Relaxed structures from a DFT study of these cases:
- Ag (Fm-3m)
- pseudomorphic Ag on Mg(0001)

They can include metastable forms and reference structures, such as a clean host or a free molecule. Learned potentials proposed many of the starting structures, and made any amorphous part.

A clean slab (Mg8), relaxed in r2SCAN+rVV10 with the first 2 atoms held:
8
Lattice="3.1768 0 0 1.5884 2.7512 0 0 0 40" pbc="T T F"
Mg 0 0 2
Mg 3.177 1.834 4.57
Mg 0 0 7.129
Mg 3.177 1.834 9.682
Mg 0 0 12.237
Mg 3.177 1.834 14.789
Mg 0 0 17.347
Mg 3.177 1.834 19.944

Whole layers (AgMg8), relaxed in r2SCAN+rVV10 with the first 2 atoms held:
9
Lattice="3.1768 0 0 1.5884 2.7512 0 0 0 40" pbc="T T F"
Mg 0 0 2
Mg 3.177 1.834 4.57
Mg 0 0 7.138
Mg 3.177 1.834 9.7
Mg 0 0 12.266
Mg 3.177 1.834 14.833
Mg 0 0 17.399
Mg 3.177 1.834 19.962
Ag 0 0 22.079

Whole layers (AgMg8), relaxed in r2SCAN+rVV10 with the first 2 atoms held:
9
Lattice="3.1768 0 0 1.5884 2.7512 0 0 0 40" pbc="T T F"
Mg 0 0 2
Mg 3.177 1.834 4.57
Mg 1.588 2.75 7.136
Mg 3.177 1.832 9.697
Mg 1.588 2.749 12.261
Mg 3.177 1.831 14.828
Mg 1.588 2.748 17.392
Mg 3.177 1.83 19.971
Ag 1.588 0.913 22.101

A clean slab (Mg8), relaxed in PBEsol with the first 2 atoms held:
8
Lattice="3.1762 0 0 1.5881 2.7507 0 0 0 39.9924" pbc="T T F"
Mg 0 0 2
Mg 3.176 1.834 4.569
Mg 0 0 7.133
Mg 3.176 1.834 9.688
Mg 0 0 12.248
Mg 3.176 1.834 14.802
Mg 0 0 17.366
Mg 3.176 1.834 19.969

Whole layers (AgMg8), relaxed in PBEsol with the first 2 atoms held:
9
Lattice="3.1762 0 0 1.5881 2.7507 0 0 0 39.9924" pbc="T T F"
Mg 0 0 2
Mg 3.176 1.834 4.569
Mg 0 0 7.143
Mg 3.176 1.834 9.708
Mg 0 0 12.281
Mg 3.176 1.834 14.85
Mg 0 0 17.419
Mg 3.176 1.834 19.987
Ag 0 0 22.078

A clean slab (Mg8), relaxed in rev-vdW-DF2 with the first 2 atoms held:
8
Lattice="3.1893 0 0 1.5946 2.762 0 0 0 40.1572" pbc="T T F"
Mg 0 0 2.008
Mg 3.189 1.841 4.588
Mg 0 0 7.164
Mg 3.189 1.841 9.73
Mg 0 0 12.301
Mg 3.189 1.841 14.865
Mg 0 0 17.442
Mg 3.189 1.841 20.073

Whole layers (AgMg8), relaxed in rev-vdW-DF2 with the first 2 atoms held:
9
Lattice="3.1893 0 0 1.5946 2.762 0 0 0 40.1572" pbc="T T F"
Mg 0 0 2.008
Mg 3.189 1.841 4.588
Mg 0 0 7.174
Mg 3.189 1.841 9.75
Mg 0 0 12.334
Mg 3.189 1.841 14.914
Mg 0 0 17.495
Mg 3.189 1.841 20.069
Ag 0 0 22.191

A clean slab (Mg8), relaxed in RPBE with the first 2 atoms held:
8
Lattice="3.2301 0 0 1.6151 2.7973 0 0 0 40.6712" pbc="T T F"
Mg 0 0 2.034
Mg 3.23 1.865 4.647
Mg 0 0 7.256
Mg 3.23 1.865 9.855
Mg 0 0 12.459
Mg 3.23 1.865 15.057
Mg 0 0 17.666
Mg 3.23 1.865 20.32

Whole layers (AgMg8), relaxed in RPBE with the first 2 atoms held:
9
Lattice="3.2301 0 0 1.6151 2.7973 0 0 0 40.6712" pbc="T T F"
Mg 0 0 2.034
Mg 3.23 1.865 4.647
Mg 0 0 7.265
Mg 3.23 1.865 9.874
Mg 0 0 12.489
Mg 3.231 1.865 15.102
Mg 0.001 0 17.715
Mg 3.231 1.865 20.324
Ag 0.001 0 22.519

Whole layers (Ag2Mg8), relaxed in r2SCAN+rVV10 with the first 2 atoms held:
10
Lattice="3.1768 0 0 1.5884 2.7512 0 0 0 40" pbc="T T F"
Mg 0 0 2
Mg 3.177 1.834 4.57
Mg 1.588 2.75 7.138
Mg 3.177 1.833 9.701
Mg 1.588 2.749 12.264
Mg 3.177 1.831 14.822
Mg 1.588 2.749 17.38
Mg 3.177 1.832 19.94
Ag 1.588 2.749 22.085
Ag 1.588 0.914 24.226

Whole layers (Ag2Mg8), relaxed in r2SCAN+rVV10 with the first 2 atoms held:
10
Lattice="3.1768 0 0 1.5884 2.7512 0 0 0 40" pbc="T T F"
Mg 0 0 2
Mg 3.177 1.834 4.57
Mg 0 0 7.138
Mg 3.177 1.834 9.701
Mg 0 0 12.264
Mg 3.177 1.834 14.821
Mg 0 0 17.379
Mg 3.177 1.834 19.939
Ag 0 0 22.082
Ag 3.177 1.834 24.227

Whole layers (Ag2Mg8), relaxed in PBEsol with the first 2 atoms held:
10
Lattice="3.1762 0 0 1.5881 2.7507 0 0 0 39.9924" pbc="T T F"
Mg 0 0 2
Mg 3.176 1.834 4.569
Mg 1.588 2.749 7.143
Mg 3.176 1.829 9.711
Mg 1.588 2.744 12.28
Mg 3.176 1.825 14.841
Mg 1.588 2.74 17.404
Mg 3.176 1.821 19.971
Ag 1.588 2.737 22.092
Ag 1.588 0.902 24.203

Whole layers (Ag2Mg8), relaxed in rev-vdW-DF2 with the first 2 atoms held:
10
Lattice="3.1893 0 0 1.5946 2.762 0 0 0 40.1572" pbc="T T F"
Mg 0 0 2.008
Mg 3.189 1.841 4.588
Mg 3.189 0.001 7.174
Mg 3.189 1.843 9.752
Mg 3.189 0.002 12.333
Mg 3.189 1.844 14.902
Mg 3.189 0.003 17.474
Mg 3.189 1.846 20.044
Ag 3.189 0.005 22.183
Ag 1.595 0.925 24.357

Whole layers (Ag2Mg8), relaxed in RPBE with the first 2 atoms held:
10
Lattice="3.2301 0 0 1.6151 2.7973 0 0 0 40.6712" pbc="T T F"
Mg 0 0 2.034
Mg 3.23 1.865 4.647
Mg 3.228 0.003 7.268
Mg 3.226 1.87 9.882
Mg 3.224 0.008 12.498
Mg 3.222 1.875 15.104
Mg 3.22 0.013 17.711
Mg 3.218 1.881 20.32
Ag 3.216 0.018 22.529
Ag 1.6 0.951 24.784

Whole layers (Ag3Mg8), relaxed in r2SCAN+rVV10 with the first 2 atoms held:
11
Lattice="3.1768 0 0 1.5884 2.7512 0 0 0 40" pbc="T T F"
Mg 0 0 2
Mg 3.177 1.834 4.57
Mg 1.588 2.748 7.131
Mg 3.177 1.829 9.685
Mg 1.588 2.743 12.24
Mg 3.177 1.826 14.795
Mg 1.588 2.746 17.346
Mg 3.177 1.831 19.9
Ag 1.588 2.748 22.058
Ag 1.588 0.914 24.219
Ag 3.177 1.832 26.337

Whole layers (Ag3Mg8), relaxed in r2SCAN+rVV10 with the first 2 atoms held:
11
Lattice="3.1768 0 0 1.5884 2.7512 0 0 0 40" pbc="T T F"
Mg 0 0 2
Mg 3.177 1.834 4.57
Mg 1.588 2.749 7.132
Mg 3.177 1.829 9.687
Mg 1.588 2.743 12.242
Mg 3.177 1.826 14.798
Mg 1.588 2.746 17.349
Mg 3.177 1.831 19.905
Ag 1.588 2.749 22.063
Ag 1.588 0.915 24.231
Ag 1.588 2.749 26.358

Whole layers (Ag3Mg8), relaxed in PBEsol with the first 2 atoms held:
11
Lattice="3.1762 0 0 1.5881 2.7507 0 0 0 39.9924" pbc="T T F"
Mg 0 0 2
Mg 3.176 1.834 4.569
Mg 0 0 7.139
Mg 3.176 1.833 9.699
Mg 1.588 2.75 12.262
Mg 3.176 1.834 14.823
Mg 3.176 0.001 17.38
Mg 3.176 1.836 19.944
Ag 3.176 0.003 22.077
Ag 1.588 0.919 24.217
Ag 3.176 1.836 26.306

Whole layers (Ag3Mg8), relaxed in rev-vdW-DF2 with the first 2 atoms held:
11
Lattice="3.1893 0 0 1.5946 2.762 0 0 0 40.1572" pbc="T T F"
Mg 0 0 2.008
Mg 3.189 1.841 4.588
Mg 0 0 7.17
Mg 3.189 1.841 9.742
Mg 0 0 12.315
Mg 3.189 1.841 14.887
Mg 0 0 17.455
Mg 3.189 1.842 20.022
Ag 3.189 0.001 22.175
Ag 1.595 0.921 24.366
Ag 3.189 1.842 26.513

Whole layers (Ag3Mg8), relaxed in RPBE with the first 2 atoms held:
11
Lattice="3.2301 0 0 1.6151 2.7973 0 0 0 40.6712" pbc="T T F"
Mg 0 0 2.034
Mg 3.23 1.865 4.647
Mg 1.622 2.797 7.259
Mg 3.244 1.864 9.861
Mg 1.635 2.795 12.466
Mg 3.257 1.862 15.068
Mg 1.648 2.794 17.667
Mg 3.27 1.861 20.268
Ag 1.658 2.793 22.489
Ag 1.661 0.928 24.764
Ag 3.277 1.861 26.996

Whole layers (AgMg8), relaxed in r2SCAN+rVV10 with the first 2 atoms held:
9
Lattice="3.1768 0 0 1.5884 2.7512 0 0 0 40" pbc="T T F"
Mg 0 0 2
Mg 3.177 1.834 4.57
Mg 0 0 7.137
Mg 3.177 1.834 9.701
Mg 0 0 12.266
Mg 3.177 1.834 14.826
Mg 0 0 17.395
Ag 3.177 1.834 19.566
Mg 0 0 21.772

Whole layers (AgMg8), relaxed in r2SCAN+rVV10 with the first 2 atoms held:
9
Lattice="3.1768 0 0 1.5884 2.7512 0 0 0 40" pbc="T T F"
Mg 0 0 2
Mg 3.177 1.834 4.57
Mg 0 0 7.136
Mg 3.177 1.835 9.7
Mg 3.177 0.001 12.264
Mg 3.177 1.837 14.825
Mg 3.177 0.003 17.392
Ag 3.177 1.837 19.569
Mg 1.588 0.92 21.783

Whole layers (AgMg8), relaxed in PBEsol with the first 2 atoms held:
9
Lattice="3.1762 0 0 1.5881 2.7507 0 0 0 39.9924" pbc="T T F"
Mg 0 0 2
Mg 3.176 1.834 4.569
Mg 0 0 7.138
Mg 3.176 1.834 9.704
Mg 0 0 12.273
Mg 3.176 1.834 14.834
Mg 0 0 17.405
Ag 3.176 1.834 19.559
Mg 0 0 21.741

Whole layers (AgMg8), relaxed in rev-vdW-DF2 with the first 2 atoms held:
9
Lattice="3.1893 0 0 1.5946 2.762 0 0 0 40.1572" pbc="T T F"
Mg 0 0 2.008
Mg 3.189 1.841 4.588
Mg 0 0 7.171
Mg 3.189 1.841 9.75
Mg 0 0 12.332
Mg 3.189 1.841 14.904
Mg 0 0 17.482
Ag 3.189 1.841 19.66
Mg 0 0 21.876

Whole layers (AgMg8), relaxed in RPBE with the first 2 atoms held:
9
Lattice="3.2301 0 0 1.6151 2.7973 0 0 0 40.6712" pbc="T T F"
Mg 0 0 2.034
Mg 3.23 1.865 4.647
Mg 0 0 7.26
Mg 3.23 1.865 9.871
Mg 0 0 12.483
Mg 3.23 1.865 15.087
Mg 0 0 17.702
Ag 3.23 1.865 19.944
Mg 0 0 22.229
